Relaxed structures: amorphous SiO2/HfO2 with an oxide layer of 75% Ga and 25% Ce

Each slab has the added oxide between SiO2 below and HfO2 above. Learned potentials melted, quenched and relaxed it. DFT then relaxed only its middle, for up to 12 steps.

A slab (Ce2Ga6Hf24O109Si24), relaxed in r2SCAN:
165
Lattice="10.5 0 0 0 10.5 0 0 0 29" pbc="T T F"
O 1.002 2.716 5.388
O 2.278 7.878 5.41
O 2.104 0.169 5.451
O 9.487 4.816 5.505
O 1.642 5.239 5.517
O 3.65 2.209 5.653
O 10.461 9.365 5.713
Si 0.465 4.179 5.93
Si 2.14 1.703 6.003
Si 1.547 9.244 5.992
O 4.192 6.049 6.095
Si 2.596 6.413 6.115
O 9.032 7.354 6.096
O 7.857 9.764 6.059
O 6.905 5.936 6.153
O 5.622 3.816 6.252
O 6.033 1.217 6.425
Si 8.516 5.862 6.367
Si 9.152 8.893 6.524
Si 4.952 2.414 6.601
Si 5.515 5.344 6.768
Si 6.982 0.121 7.127
O 0.287 3.91 7.52
O 2.01 1.713 7.639
O 1.738 9.137 7.595
O 2.138 6.531 7.67
O 8.753 5.523 7.93
O 6.092 9.52 7.957
O 8.085 0.843 8.111
O 4.447 2.524 8.151
O 9.304 9.105 8.16
O 5.449 5.414 8.404
O 3.814 0.083 8.519
Si 2.284 7.912 8.492
Si 9.769 4.477 8.621
Si 3.244 1.565 8.681
O 3.886 8.082 8.741
Si 4.805 9.402 8.928
Si 9.05 10.433 9.125
O 9.06 3.285 9.507
O 10.331 0.517 9.791
O 1.395 7.808 9.829
O 10.429 5.128 10.008
Si 5.297 5.331 9.999
O 2.79 1.919 10.206
O 8.008 9.866 10.309
O 3.861 5.961 10.372
O 5.347 9.692 10.433
O 5.468 3.853 10.66
O 6.366 6.322 10.729
Si 9.513 3.953 10.919
O 6.704 1.537 10.976
Si 6.687 10.405 11.041
Ce 0.219 7.069 11.329
O 8.316 4.848 11.477
Si 5.785 2.651 11.707
Si 2.919 1.599 11.795
Si 3.373 6.402 11.843
Si 7.445 6.118 11.899
O 8.359 7.473 11.906
O 1.97 5.587 11.979
O 2.994 7.989 12.022
O 2.425 0.075 12.124
O 10.335 3.365 12.113
O 4.487 1.808 12.169
O 6.718 9.965 12.615
O 2.215 2.568 12.895
O 4.475 6.016 12.917
Si 2.235 9.155 12.866
O 0.683 8.607 12.997
O 6.494 3.244 13.052
Ga 7.934 8.828 13.117
O 10.348 5.994 13.311
Hf 1.141 4.288 13.358
O 6.985 5.823 13.426
Si 6.765 4.378 14.175
Ga 10.242 7.507 14.419
O 2.737 9.344 14.383
O 8.777 8.552 14.592
Ga 4.294 5.858 14.701
O 2.52 5.406 14.753
O 8.114 4.089 15.021
O 1.091 3.363 15.146
O 5.503 4.509 15.223
Ce 2.131 1.441 15.436
O 4.717 7.314 15.749
Ga 3.812 8.901 15.737
O 0.574 0.191 15.874
O 0.226 6.976 16.015
O 4.222 0.156 16.186
Ga 2.118 4.524 16.319
O 3.401 3.023 16.413
Si 8.502 3.975 16.593
O 9.807 3.103 16.84
O 7.248 3.196 17.338
O 8.732 5.405 17.388
Hf 5.06 3.66 17.51
O 3.635 5.371 17.468
O 3.656 8.656 17.66
O 1.407 1.605 17.799
O 1.097 5.166 17.773
O 6.126 5.391 17.806
O 1.1 8.635 17.827
O 6.246 8.645 17.769
Hf 0.035 10.374 17.792
Hf 10.284 6.932 17.903
Hf 4.937 6.974 17.981
O 9.104 8.916 17.99
Hf 5.058 10.302 18.007
O 5.515 1.718 18.071
Ga 10.216 2.856 18.582
O 9.178 1.169 18.651
O 3.603 3.448 19.144
Hf 7.353 1.969 19.193
Hf 7.605 5.211 19.236
Hf 2.436 5.218 19.281
Hf 7.614 8.56 19.276
Hf 2.37 8.667 19.319
O 3.634 0.004 19.408
Hf 2.553 1.751 19.4
O 8.795 6.864 19.44
O 8.771 3.559 19.547
O 3.584 6.929 19.522
O 6.605 10.461 19.632
O 1.049 6.92 19.716
O 6.257 7.006 19.74
O 1.055 10.418 19.737
O 1.076 3.365 19.775
O 6.217 3.596 19.769
O 2.197 1.729 21.408
O 7.444 1.725 21.396
O 2.2 5.227 21.415
O 7.447 5.232 21.399
O 2.197 8.722 21.408
O 7.445 8.724 21.403
O 4.917 1.718 21.597
O 10.172 1.728 21.598
O 4.922 5.221 21.605
O 10.173 5.224 21.602
O 4.92 8.718 21.603
O 10.172 8.726 21.596
Hf 0.79 3.476 21.897
Hf 6.033 3.469 21.88
Hf 0.791 6.975 21.893
Hf 6.039 6.971 21.891
Hf 0.788 10.475 21.888
Hf 6.034 10.47 21.886
Hf 3.453 1.717 22.993
Hf 8.7 1.724 22.982
Hf 3.456 5.218 22.998
Hf 8.7 5.224 22.985
Hf 3.453 8.716 22.994
Hf 8.703 8.725 22.985
O 7.408 3.477 23.348
O 2.161 3.469 23.372
O 4.604 3.464 23.416
O 9.848 3.473 23.418
O 2.161 6.976 23.37
O 4.604 6.966 23.421
O 7.41 6.976 23.364
O 9.85 6.976 23.412
O 2.161 10.474 23.36
O 4.604 10.467 23.418
O 7.409 10.48 23.354
O 9.85 10.475 23.411

A slab (Ce2Ga6Hf24O109Si24), relaxed in r2SCAN:
165
Lattice="10.5 0 0 0 10.5 0 0 0 29" pbc="T T F"
O 3.56 4.599 5.319
O 1.228 3.155 5.522
O 5.62 2.829 5.645
O 6.222 5.467 5.573
O 1.014 5.761 5.672
O 0.452 0.403 5.916
O 6.392 0.08 6.03
Si 5.069 4.354 5.965
Si 2.032 4.522 5.971
O 8.871 6.285 5.987
O 6.923 8.059 6.094
O 0.21 8.219 6.177
Si 7.275 6.494 6.328
Si 0.953 1.858 6.483
Si 10.4 6.647 6.473
Si 6.131 1.59 6.597
Si 10.399 9.663 6.849
Si 7.186 9.444 6.909
O 8.786 9.761 7.019
O 2.431 1.623 7.092
O 7.603 1.926 7.156
O 10.278 2.245 7.537
O 4.848 4.446 7.572
O 2.263 4.556 7.583
O 5.017 1.381 7.751
O 8.531 4.134 7.912
O 7.056 6.276 7.92
Si 8.781 2.547 8.044
O 0.083 6.417 8.083
Si 3.51 1.493 8.284
O 0.661 9.747 8.295
O 6.623 9.384 8.444
Si 3.548 4.322 8.541
Si 7.683 5.137 8.85
O 3.064 0.186 9.094
O 3.448 2.837 9.189
O 8.802 2.107 9.582
Si 1.525 10.207 9.594
Si 10.213 6.461 9.651
O 6.731 4.262 9.797
O 8.674 5.951 9.809
O 3.721 5.228 9.852
Si 6.538 9.297 10.042
O 0.62 0.951 10.248
O 10.181 7.971 10.258
O 5.12 8.61 10.396
O 6.553 0.334 10.563
O 0.558 5.457 10.555
O 7.782 8.554 10.737
Si 9.823 1.828 10.792
O 1.808 9.325 10.906
Si 6.815 4.132 11.439
O 0.12 2.993 11.548
Si 4.038 5.361 11.455
Si 9.168 8.245 11.527
Si 7.023 1.155 11.843
O 4.041 1.343 11.782
Ce 2.455 2.165 11.803
O 6.408 2.615 11.831
O 3.735 6.88 11.827
O 8.708 1.285 11.87
Ga 10.004 4.799 11.931
O 5.566 5.059 11.887
Si 4.668 8.19 11.907
O 8.241 4.403 12.068
O 3.082 4.388 12.338
O 9.299 6.915 12.479
Si 2.076 9.289 12.543
O 9.549 9.467 12.525
O 3.7 9.266 12.636
O 6.043 8.008 12.707
O 1.564 0.235 13.173
O 6.852 0.379 13.261
O 0.566 5.143 13.446
O 1.455 8.078 13.363
Ga 0.148 6.92 13.772
Ga 2.176 4.471 14.012
Ga 6.394 9.229 13.957
Ce 9.152 0.441 14.131
O 1.982 2.658 14.089
O 8.737 2.513 14.801
Ga 1.839 1.009 14.892
O 8.023 9.107 14.934
O 5.066 8.688 15.089
O 2.919 5.35 15.412
O 10.068 6.766 15.482
O 0.183 0.558 15.732
O 3.276 0.602 15.87
Ga 8.631 7.708 15.939
O 7.062 1.127 16.116
Si 7.822 2.567 16.129
O 6.9 7.012 16.3
Si 5.634 8.079 16.405
O 6.868 3.833 16.511
Hf 3.116 5.79 17.247
O 4.728 7.133 17.404
O 8.769 2.299 17.546
O 5.859 9.277 17.476
O 1.557 1.938 17.741
O 1.655 7.167 17.701
O 9.132 7.59 17.716
O 1.589 9.88 17.734
Hf 3.191 0.701 17.77
Hf 6.636 5.437 17.778
O 8.669 10.111 17.821
Hf 10.459 0.544 17.909
O 8.633 5.042 17.93
Hf 6.874 0.499 18.042
O 5.077 1.529 17.965
O 1.669 4.646 17.994
O 4.634 4.586 18.099
Hf 10.432 5.975 18.149
Hf 1.771 8.501 19.231
O 3.602 9.663 19.161
Hf 5.194 3.018 19.282
Hf 1.424 3.156 19.318
Hf 8.627 3.405 19.286
Hf 5.178 8.326 19.315
Hf 8.692 8.661 19.333
O 6.798 4.303 19.467
O 6.8 7.001 19.45
O 10.461 9.657 19.538
O 10.338 4.441 19.625
O 6.989 1.845 19.676
O 10.314 1.87 19.662
O 3.299 2.216 19.702
O 6.864 9.62 19.674
O 3.432 7.136 19.771
O 10.453 7.112 19.783
O 1.636 3.003 21.399
O 5.138 3.006 21.396
O 8.63 3.009 21.4
O 1.652 8.252 21.392
O 5.145 8.255 21.392
O 8.637 8.257 21.399
O 1.64 0.477 21.588
O 5.144 0.48 21.587
O 8.643 0.479 21.59
O 1.644 5.725 21.592
O 5.144 5.727 21.594
O 8.644 5.731 21.602
Hf 3.392 1.594 21.877
Hf 6.892 1.598 21.879
Hf 10.391 1.593 21.881
Hf 3.396 6.843 21.878
Hf 6.892 6.846 21.884
Hf 10.396 6.84 21.882
Hf 1.642 4.256 22.984
Hf 5.141 4.257 22.984
Hf 8.639 4.258 22.989
Hf 1.646 9.505 22.977
Hf 5.145 9.508 22.976
Hf 8.643 9.509 22.982
O 3.399 8.213 23.35
O 10.401 8.211 23.349
O 3.393 0.156 23.402
O 6.895 0.158 23.404
O 10.394 0.152 23.407
O 3.391 2.963 23.351
O 6.885 2.964 23.357
O 10.386 2.961 23.355
O 3.39 5.406 23.41
O 6.891 5.407 23.414
O 10.396 5.403 23.414
O 6.889 8.216 23.356

A slab (Ce2Ga6Hf24O109Si24), relaxed in r2SCAN:
165
Lattice="10.5 0 0 0 10.5 0 0 0 29" pbc="T T F"
O 8.038 7.598 5.396
O 9.515 9.741 5.418
O 1.297 8.131 5.481
O 1.598 0.231 5.646
O 1.614 5.299 5.598
O 8.597 4.931 5.781
O 2.584 2.646 5.895
O 6.602 9.758 5.875
Si 8.099 9.102 6.025
Si 0.568 9.525 5.979
Si 1.216 6.733 6.322
O 4.185 0.449 6.356
O 0.085 3.268 6.393
Si 1.607 3.85 6.403
Si 8.619 6.443 6.359
Si 2.69 1.112 6.478
O 10.165 6.702 6.761
Si 9.147 3.828 6.857
O 7.977 2.748 7.023
Si 5.559 10.349 7.014
O 8.351 9.051 7.637
O 0.426 9.484 7.605
O 7.773 6.522 7.732
O 2.138 6.81 7.657
O 6.371 1.012 7.761
O 2.039 4.202 7.921
O 2.243 1.185 8.047
O 9.152 0.88 8.223
Si 7.746 1.691 8.218
O 5.19 9.317 8.246
O 9.245 4.48 8.365
Si 9.56 9.828 8.393
Si 2.451 5.575 8.669
Si 8.066 5.465 8.913
O 4.051 5.562 8.915
O 6.657 4.666 8.992
O 6.092 7.052 9.565
Si 5.524 8.547 9.572
Si 2.644 1.652 9.663
O 7.554 2.172 9.74
Si 5.447 5.566 9.694
O 1.374 5.923 9.854
O 9.679 9.272 9.935
O 3.77 2.747 10.085
O 6.683 9.535 10.114
O 1.215 2.272 10.242
O 8.928 6.022 10.178
O 4.177 8.483 10.479
O 3.152 0.339 10.559
Si 10.486 5.899 10.68
O 5.147 5.24 11.225
Si 7.873 2.141 11.329
Si 0.452 2.899 11.533
Si 9.566 8.723 11.457
Si 3.857 9.71 11.502
O 9.448 2.365 11.558
O 0.235 4.576 11.601
O 10.399 7.26 11.651
Si 6.887 9.771 11.684
O 7.591 0.672 11.972
O 6.874 3.167 12.041
O 8.024 8.616 12.035
Ce 4.739 3.355 12.09
O 5.357 9.819 12.262
O 10.329 9.707 12.48
O 2.829 9.31 12.668
O 1.295 2.493 12.854
O 4.418 1.637 13.341
O 4.944 4.69 14.104
Ce 0.069 6.139 14.074
Si 10.167 9.739 14.104
O 10.012 4.127 14.255
Si 2.667 9.218 14.281
O 2.101 4.834 14.438
O 9.15 0.373 14.604
O 9.649 8.264 14.613
Hf 1.321 3.021 14.746
O 2.798 7.645 14.689
O 1.199 9.838 14.681
Si 4.176 1.225 14.886
O 8.086 6.067 14.868
Ga 6.573 4.928 15.019
O 3.769 10.15 15.008
Hf 3.649 5.898 15.238
O 7.383 3.297 15.447
O 2.957 2.14 15.451
O 7.106 9.126 15.686
O 5.529 1.469 15.774
Ga 9.063 3.828 15.837
Ga 8.222 7.68 15.773
Hf 7.577 0.445 15.884
O 0.224 6.157 16.009
O 5.595 6.199 16.058
O 10.421 2.566 16.21
O 3.304 5.446 17.128
O 9.018 0.23 17.376
O 8.931 4.727 17.449
O 8.956 7.738 17.539
O 6.656 0.597 17.787
Hf 5.479 2.309 17.82
O 1.227 7.825 17.84
O 1.057 0.686 17.911
O 6.319 4.216 17.853
O 0.935 4.212 18.013
Hf 10.486 6.056 18.047
O 4.537 7.92 17.996
O 4.176 0.675 18.139
Ga 0.229 2.43 18.07
Hf 5.14 5.948 18.059
Hf 10.459 9.426 18.098
O 3.959 3.221 18.642
Ga 5.129 9.58 18.61
O 9.109 2.465 19.028
Hf 8.025 0.656 19.247
Hf 7.901 4.323 19.154
Hf 2.527 0.614 19.311
Hf 2.504 4.367 19.262
Hf 2.753 7.724 19.294
O 6.638 6.188 19.545
Ga 8.068 7.679 19.508
O 6.607 2.374 19.645
O 3.818 5.964 19.614
O 9.125 6.034 19.581
O 9.145 9.381 19.599
O 1.529 2.448 19.738
O 1.312 6.107 19.719
O 6.63 9.371 19.675
O 1.274 9.484 19.738
O 3.709 9.45 19.836
O 2.485 0.734 21.381
O 7.735 0.734 21.385
O 2.482 4.234 21.383
O 7.735 4.234 21.387
O 2.485 7.734 21.38
O 7.737 7.733 21.385
O 5.207 0.734 21.577
O 10.456 0.734 21.573
O 5.205 4.232 21.577
O 10.455 4.235 21.578
O 5.209 7.733 21.576
O 10.456 7.734 21.576
Hf 1.071 2.485 21.864
Hf 6.322 2.484 21.869
Hf 1.07 5.985 21.863
Hf 6.322 5.982 21.867
Hf 1.072 9.484 21.862
Hf 6.323 9.483 21.867
Hf 3.735 0.732 22.967
Hf 8.988 0.732 22.968
Hf 3.734 4.231 22.968
Hf 8.985 4.233 22.971
Hf 3.735 7.732 22.964
Hf 8.986 7.734 22.97
O 2.44 2.486 23.339
O 7.691 2.486 23.344
O 2.439 5.988 23.338
O 7.689 5.985 23.343
O 2.441 9.487 23.337
O 7.691 9.486 23.342
O 4.882 2.483 23.394
O 10.133 2.482 23.391
O 4.88 5.981 23.389
O 10.132 5.984 23.392
O 4.882 9.482 23.39
O 10.133 9.484 23.39

A slab (Ce2Ga6Hf24O109Si24), relaxed in r2SCAN:
165
Lattice="10.5 0 0 0 10.5 0 0 0 29" pbc="T T F"
O 6.117 7.909 5.323
O 3.55 8.438 5.261
O 8.722 7.001 5.494
O 0.806 8.001 5.456
O 2.307 5.9 5.703
O 5.354 0.035 5.921
Si 2.321 7.546 5.884
Si 4.986 8.916 5.948
O 6.654 5.325 5.964
Si 7.18 6.887 6.054
O 6.625 2.439 6.325
Si 10.06 7.42 6.36
Si 6.469 0.862 6.845
O 7.717 10.283 6.789
O 0.992 3.598 6.897
Si 6.401 3.985 6.906
Si 1.484 5.181 6.951
O 0.138 6.085 7.121
O 9.618 8.591 7.412
O 4.889 4.062 7.476
O 7.299 7.582 7.539
O 2.421 7.739 7.498
O 4.834 8.659 7.554
Si 8.091 9.01 7.777
O 7.447 4.266 8.106
Si 1.266 2.675 8.231
O 2.571 5.163 8.177
O 0.709 1.144 8.344
Si 3.432 8.661 8.349
O 2.777 10.134 8.341
O 2.889 2.609 8.422
O 6.251 1.048 8.47
Si 3.678 4.028 8.543
Si 1.557 0.11 9.267
O 7.917 9.754 9.259
O 0.601 3.462 9.451
Si 7.788 4.76 9.616
O 8.574 6.164 9.849
O 3.732 7.941 9.761
O 0.838 9.232 9.767
Si 6.843 0.398 9.87
O 4.002 4.098 10.066
O 8.719 3.653 10.322
O 6.383 5.063 10.398
O 2.051 0.852 10.627
O 7.09 1.719 10.845
Si 10.242 3.412 10.809
O 5.958 10.018 10.908
Si 5.002 4.694 11.133
Si 8.492 6.933 11.289
Si 3.597 7.523 11.301
O 7.097 7.75 11.303
Si 0.673 8.66 11.284
O 9.835 7.818 11.387
O 10.405 1.981 11.58
O 0.362 4.575 11.721
O 4.058 5.967 11.668
O 1.992 7.675 11.673
Si 1.123 0.972 11.975
Si 6.133 8.846 12.029
O 5.288 3.46 12.108
Si 6.62 2.476 12.25
O 4.563 8.399 12.214
O 0.568 9.955 12.243
O 8.532 5.983 12.596
O 7.658 3.574 12.867
Ce 1.715 5.333 13.118
O 1.98 1.441 13.244
O 6.301 1.387 13.353
O 6.698 9.009 13.53
Si 7.757 4.988 13.657
O 3.136 3.989 14.039
O 6.41 5.902 14.039
O 0.586 7.011 14.148
Ga 7.105 7.604 14.639
O 2.157 9.219 14.606
Ga 2.581 0.432 14.655
O 3.031 6.739 14.714
O 0.615 4.437 14.763
Ga 5.832 1.787 15.044
O 8.561 4.806 15.021
Si 1.774 7.758 15.036
O 4.358 0.492 15.129
Ga 1.894 3.217 15.314
O 5.677 3.525 15.549
Ce 4.454 5.2 15.592
O 8.637 7.482 15.564
Hf 9.959 6.048 15.74
O 1.778 1.475 15.964
Ga 5.425 9.773 16.015
O 5.941 8.002 16.074
O 6.699 0.65 16.217
O 1.089 7.587 16.491
O 2.631 4.353 16.561
O 10.385 5.492 17.647
O 5.288 5.753 17.719
O 5.234 9.717 17.868
O 0.347 2.644 17.996
O 7.814 6.033 18.044
O 2.429 9.557 18.029
Hf 1.627 0.995 18.097
O 5.548 2.537 18.079
O 8.028 2.562 18.074
Hf 6.688 7.745 18.121
O 7.845 9.461 18.11
O 2.838 2.549 18.236
Hf 6.728 0.851 18.33
O 2.53 6.19 18.297
Ga 1.638 7.838 18.308
Hf 6.701 4.222 18.376
Hf 1.554 4.308 18.381
O 10.484 0.49 19.191
O 10.476 7.855 19.171
Hf 9.36 5.989 19.439
Hf 9.444 2.543 19.475
O 5.281 7.764 19.521
Hf 3.986 9.576 19.523
Hf 4.234 2.527 19.632
Hf 4.097 6.051 19.552
Hf 9.22 9.458 19.584
O 5.31 0.734 19.84
O 0.054 4.343 19.875
O 5.345 4.345 19.856
O 2.743 0.771 19.972
O 8.072 0.798 19.995
O 2.824 4.31 20.026
O 8.039 4.289 19.955
O 8.028 7.712 19.991
O 2.791 7.889 20.043
O 3.941 2.549 21.67
O 9.19 2.546 21.668
O 3.942 6.038 21.668
O 9.19 6.043 21.668
O 3.944 9.539 21.664
O 9.196 9.541 21.668
O 1.411 2.542 21.859
O 6.661 2.543 21.862
O 1.412 6.041 21.859
O 6.662 6.041 21.865
O 1.416 9.542 21.866
O 6.667 9.54 21.857
Hf 2.528 0.793 22.149
Hf 7.779 0.793 22.145
Hf 2.531 7.79 22.146
Hf 2.531 4.292 22.151
Hf 7.78 4.292 22.151
Hf 7.782 7.791 22.15
Hf 5.196 9.539 23.248
Hf 5.193 2.542 23.255
Hf 10.442 2.542 23.253
Hf 5.193 6.04 23.256
Hf 10.444 6.041 23.254
Hf 10.443 9.54 23.255
O 3.896 0.794 23.62
O 9.144 0.795 23.621
O 3.897 4.299 23.629
O 9.148 4.299 23.626
O 3.9 7.792 23.619
O 9.15 7.793 23.625
O 1.087 0.793 23.678
O 6.338 0.789 23.669
O 1.091 4.289 23.676
O 6.341 4.288 23.68
O 1.093 7.789 23.676
O 6.343 7.793 23.677

A slab (Ce2Ga6Hf24O109Si24), relaxed in r2SCAN:
165
Lattice="10.5 0 0 0 10.5 0 0 0 29" pbc="T T F"
O 10.174 3.996 5.409
O 0.719 6.55 5.477
O 10.313 9.225 5.57
O 7.575 3.194 5.711
O 9.475 1.37 5.801
O 2.319 4.42 5.788
O 6.128 1.006 5.887
Si 0.816 5 6.041
Si 9.132 2.937 6.118
O 4.923 3.544 6.062
Si 0.765 8.012 6.181
O 2.261 8.677 6.241
O 4.152 6.164 6.33
Si 6.217 2.586 6.388
Si 10.264 0.127 6.454
O 5.412 8.695 6.464
O 3.888 0.28 6.64
Si 3.755 4.588 6.56
O 1.303 0.606 6.67
Si 5.433 10.312 6.781
Si 2.505 10.096 7.043
Si 4.936 7.294 7.206
O 0.504 5.069 7.639
O 9.269 3.171 7.722
O 6.242 6.45 7.653
O 0.287 7.834 7.725
O 9.679 10.195 7.917
O 6.409 2.52 8.014
O 3.454 4.271 8.124
O 8.171 8.088 8.075
O 6.099 10.469 8.264
Si 9.75 4.507 8.507
O 4.032 7.667 8.511
Si 9.619 8.668 8.475
O 8.523 5.543 8.633
Si 7.463 6.754 8.646
O 2.544 9.824 8.635
Si 6.594 1.3 9.075
Si 3.123 3.936 9.634
Si 3.326 8.742 9.572
O 8.084 1.089 9.658
O 1.997 2.747 9.768
O 10.159 4.052 9.968
O 9.907 8.637 10.058
O 6.937 7.009 10.169
O 5.641 1.387 10.325
O 4.465 3.566 10.451
O 2.462 5.157 10.477
Si 0.637 2.959 10.648
O 2.327 7.981 10.605
O 4.265 9.644 10.551
O 10.408 1.535 10.778
Si 8.857 1.211 11.069
Si 4.942 0.366 11.364
Si 9.617 8.782 11.632
Si 7.279 6.697 11.744
O 7.615 5.103 11.76
O 8.15 2.397 11.903
O 8.869 10.25 11.877
Si 4.447 3.078 12.01
Si 2.073 4.829 12.037
O 4.023 1.491 12.144
O 0.927 3.676 12.074
O 8.601 7.627 12.092
Si 2 7.785 12.192
O 6.088 10.287 12.312
O 0.585 8.743 12.453
Si 7.454 3.722 12.585
O 1.552 6.254 12.572
O 5.869 3.367 12.727
O 3.329 4.033 12.714
O 6.134 7.083 12.818
O 3.266 8.093 13.113
O 10.345 1.402 13.793
Hf 7.189 10.012 13.908
O 8.214 3.91 13.991
Hf 4.732 7.299 14.302
O 8.974 9.312 14.469
Hf 0.478 10.186 14.504
Ga 9.142 2.459 14.614
O 2.417 10.363 14.602
O 3.992 5.539 14.667
O 7.66 1.205 14.809
O 5.686 9.29 14.995
O 8.641 6.604 15.136
O 4.829 1.439 15.648
O 0.581 8.285 15.583
Ga 7.603 5.357 15.875
Ga 9.244 8.082 15.903
Hf 3.814 10.234 15.942
O 6.533 3.809 16.034
O 6.027 6.624 15.951
O 3.501 7.957 16.045
O 9.963 3.237 16.104
Ce 4.45 4.094 16.124
O 0.326 0.612 16.306
Ga 1.029 2.359 16.516
Ce 6.586 1.397 16.828
Ga 1.761 7.624 16.786
O 2.618 3.147 16.914
O 9.02 9.189 17.437
O 2.811 0.586 17.492
O 8.517 5.16 17.502
Hf 5.167 7.444 17.56
O 4.681 9.404 17.749
O 4.319 5.654 17.828
O 1.579 6.127 17.804
Ga 9.484 3.54 18.048
O 7.988 2.439 18.177
O 5.137 2.496 18.158
O 1.528 8.877 18.201
Hf 0.326 0.087 18.318
O 0.561 2.322 18.353
O 6.794 7.505 18.692
O 6.792 0.327 18.873
Hf 2.892 2.115 18.987
Hf 2.874 5.789 19.203
Hf 8.004 9.233 19.203
Hf 3.174 9.591 19.202
Hf 8.001 5.822 19.328
O 3.845 7.583 19.575
O 9.402 0.181 19.68
O 1.704 0.505 19.697
Hf 6.567 2.464 19.653
O 3.438 3.964 19.711
O 9.435 4.339 19.74
O 6.583 4.374 19.693
O 4.214 0.746 19.828
O 9.119 7.524 19.805
O 2.775 2.333 21.384
O 8.026 2.335 21.389
O 2.767 5.819 21.387
O 8.017 5.819 21.389
O 2.774 9.323 21.386
O 8.026 9.323 21.387
O 0.05 2.325 21.579
O 5.301 2.328 21.581
O 0.043 5.821 21.583
O 5.293 5.827 21.588
O 0.05 9.32 21.575
O 5.296 9.324 21.582
Hf 4.185 0.578 21.87
Hf 9.436 0.572 21.869
Hf 4.179 4.076 21.874
Hf 9.426 4.072 21.875
Hf 4.18 7.575 21.874
Hf 9.431 7.571 21.871
Hf 1.517 2.324 22.967
Hf 6.768 2.328 22.971
Hf 1.512 5.82 22.971
Hf 6.763 5.825 22.974
Hf 1.516 9.32 22.967
Hf 6.766 9.325 22.969
O 2.808 0.576 23.335
O 8.059 0.577 23.336
O 2.804 4.074 23.345
O 8.053 4.076 23.35
O 2.804 7.572 23.342
O 8.056 7.573 23.34
O 0.369 0.57 23.394
O 5.619 0.576 23.397
O 0.362 4.071 23.401
O 5.612 4.076 23.403
O 0.365 7.573 23.399
O 5.615 7.579 23.404
